Relaxed point defects in InPb2Br5 (I4/mcm)

Each is one defect in a periodic cell, named by the atoms that it adds and removes. Nearby atoms may have rearranged, and its site needn't be the most stable one. Unless it was free, the lattice is the bulk crystal's, which may come from another functional.

One interstitial H atom (Br40HIn8Pb16, charge +1), relaxed in r2SCAN+rVV10:
65
Lattice="-8.3563 -8.3563 0 8.3563 -8.3563 0 0 0 14.0049" pbc="T T T"
Br 0.004 -8.368 0.02
Pb -5.523 -6.989 0.004
Br -4.171 -4.194 0.033
Br 4.169 -4.193 0.003
Pb 1.37 -2.812 0.033
Pb -1.38 -13.932 0.082
Br 1.276 -13.855 1.977
Br -1.308 -11.254 1.975
Br -5.457 -9.652 1.99
Br -2.867 -7.066 1.99
Br 5.434 -7.115 1.995
Br 1.287 -5.476 1.976
Br -1.279 -2.888 1.979
Br 2.826 -9.738 2.127
In -4.168 -12.47 3.527
H 2.095 -10.453 3.523
In -0.197 -8.105 3.478
In -3.891 -4.369 3.491
In 0.027 -0.035 3.517
Br 1.393 -11.138 4.857
Br -1.237 -13.772 5.041
Br -1.287 -5.476 5.041
Br 1.288 -2.889 5.047
Br -2.907 -9.669 5.063
Br 5.5 -9.643 5.067
Br -5.47 -7.089 5.065
Br 2.914 -7.045 5.062
Pb -5.54 -9.73 6.991
Br 0 -8.359 6.988
Pb -2.844 -7.024 7.043
Pb 5.58 -6.951 6.953
Pb 1.35 -5.559 7.039
Br -4.17 -4.185 6.997
Pb 1.364 -13.946 7.09
Br -4.166 -12.53 7.058
Pb -1.4 -11.172 7.105
Pb 2.939 -9.623 7.102
Br -8.346 -8.348 7.052
Pb -1.355 -2.827 7.067
Br 1.312 -11.23 8.934
Br -1.265 -13.817 9.002
Br 5.446 -9.654 9.006
Br -2.883 -9.637 9.033
Br -5.455 -7.06 9.032
Br 2.889 -7.091 8.999
Br -1.292 -5.494 9.004
Br 1.285 -2.895 9
In -8.313 -8.358 10.531
In -0.023 -8.319 10.495
In -4.162 -4.229 10.512
In 4.161 -4.184 10.531
Br 1.289 -13.824 12.043
Br -1.269 -11.26 12.04
Br -5.465 -9.655 12.038
Br -2.879 -7.066 12.03
Br 5.456 -7.077 12.044
Br 1.29 -5.482 12.014
Br -1.286 -2.904 12.014
Br 2.887 -9.674 12.089
Pb 1.273 -11.261 13.935
Pb 5.577 -9.723 13.945
Pb -2.808 -9.719 13.988
Pb 2.834 -6.962 13.96
Pb -1.322 -5.524 13.963
Br -0.005 -0.02 14.002

One interstitial H atom (Br40HIn8Pb16, charge -1), loosely relaxed in r2SCAN+rVV10:
65
Lattice="-8.3563 -8.3563 0 8.3563 -8.3563 0 0 0 14.0049" pbc="T T T"
Pb 1.299 -11.214 0.03
Pb 5.592 -9.699 0.007
Br 8.33 -8.341 0.019
Pb -1.35 -13.966 0.051
Br 4.178 -12.503 0.058
Pb -2.834 -9.691 0.051
Pb 2.839 -7.105 0.1
Br -0.033 -8.456 0.211
Pb -5.474 -6.968 0.188
Pb -1.254 -5.456 0.172
Br -1.412 -11.308 2.016
Br 2.904 -9.672 2.036
Br -5.447 -9.631 1.951
Br 5.444 -7.044 2.016
Br 1.299 -5.529 2.024
Br -1.332 -2.873 2.044
Br 1.197 -13.791 2.063
Br -2.869 -7.031 2.055
In -4.278 -12.324 3.405
In -8.153 -8.541 3.386
In 4.277 -12.355 3.495
In 0.098 -8.273 3.554
Br -1.326 -13.796 5.044
Br -2.909 -9.655 5.044
Br 5.42 -9.628 5.047
Br -5.468 -7.064 5.019
Br -1.29 -5.456 5.047
Br 1.276 -2.88 5.01
Br 1.249 -11.214 5.063
Br 2.854 -7.086 5.061
Pb 1.298 -13.858 6.916
Br 4.153 -12.53 7.011
Pb -1.399 -11.171 7.03
Pb -5.535 -9.682 6.972
Br -0.054 -8.358 7.037
Br 8.325 -8.344 6.96
Pb -2.85 -6.982 7.002
Pb 5.511 -6.963 6.989
Pb 1.326 -5.541 7.023
Br 4.134 -4.176 6.983
Pb -1.39 -2.793 7.048
Pb 2.818 -9.713 7.065
Br 1.214 -2.831 8.921
Br -1.273 -13.857 8.989
Br 1.266 -11.281 8.983
Br -2.974 -9.622 8.976
Br 5.441 -9.644 8.998
Br 2.837 -7.094 8.98
Br -5.522 -7.017 8.952
Br -1.315 -5.466 8.978
In -0.027 -16.455 10.473
In -0.082 -8.511 10.567
In -4.182 -4.365 10.575
In 3.9 -4.173 10.564
H 2.197 -3.407 11.559
Br -5.357 -9.13 12.037
Br -1.347 -2.921 11.969
Br 1.312 -13.812 12.096
Br -1.287 -11.232 12.075
Br 2.819 -9.685 12.079
Br 5.439 -7.133 12.052
Br -2.731 -6.933 12.112
Br 1.111 -5.918 12.059
Pb 1.45 -2.929 13.239
Br 4.125 -4.199 13.913

One interstitial H atom (Br40HIn8Pb16, atomic moments summing to 0.6 μB), relaxed in r2SCAN+rVV10:
65
Lattice="-8.3563 -8.3563 0 8.3563 -8.3563 0 0 0 14.0049" pbc="T T T"
Pb 1.308 -11.172 0.017
Br 8.268 -8.345 0.045
Pb -1.384 -5.528 0.046
Br 4.085 -4.175 0.001
Pb -1.362 -13.878 0.131
Br 4.109 -12.524 0.06
Pb 5.475 -9.712 0.05
Br -0.084 -8.387 0.056
Pb -5.562 -7.002 0.073
Pb 2.763 -6.995 0.066
Br 1.193 -13.822 2.04
Br -1.391 -11.252 2.008
Br -5.562 -9.67 1.988
Br 2.827 -9.641 2.02
Br -2.95 -7.078 2.016
Br 5.395 -7.028 2.037
Br 1.218 -5.471 2.026
Br -1.338 -2.884 2.022
In -4.195 -12.472 3.481
In 4.213 -12.442 3.51
In -0.045 -8.238 3.533
In 0.082 -0.09 3.488
Br -1.356 -13.755 5.012
Br 1.238 -11.182 5.035
Br 5.412 -9.588 5.036
Br -5.466 -7.092 5.007
Br -1.3 -5.45 5.043
Br -2.922 -9.663 5.065
Br 2.863 -6.983 5.079
Br 1.302 -2.884 5.067
Pb 1.347 -13.844 6.936
Br 8.318 -8.334 6.937
Pb 5.548 -7.019 6.899
Br 4.152 -12.499 6.987
Pb -1.341 -11.122 7.046
Pb 2.818 -9.712 7.023
Br -0.026 -8.307 7.037
Pb -2.852 -7.001 7.005
Pb 1.289 -5.468 7.028
Pb -5.533 -9.707 7.062
Pb -1.371 -2.77 7.095
Br -4.203 -12.507 7.169
Br -1.117 -13.852 8.905
Br 1.287 -11.2 8.998
Br -2.905 -9.582 9.005
Br 5.421 -9.609 9.008
Br -5.518 -7.01 8.977
Br -1.362 -5.442 9.002
Br 1.143 -2.801 8.995
Br 2.799 -7.021 9.079
In 4.482 -4.844 10.283
In -8.245 -8.293 10.505
In -4.185 -4.226 10.544
In -0.112 -8.375 10.57
H 3.344 -3.63 10.88
Br -1.364 -11.281 12.03
Br 1.248 -13.832 12.077
Br 2.819 -9.652 12.064
Br -5.561 -9.497 12.058
Br 5.406 -7.083 12.092
Br -2.938 -7.021 12.054
Br 1.137 -5.525 12.098
Br -1.375 -2.882 12.054
Pb 1.32 -2.82 13.903
Pb -2.884 -9.743 13.984
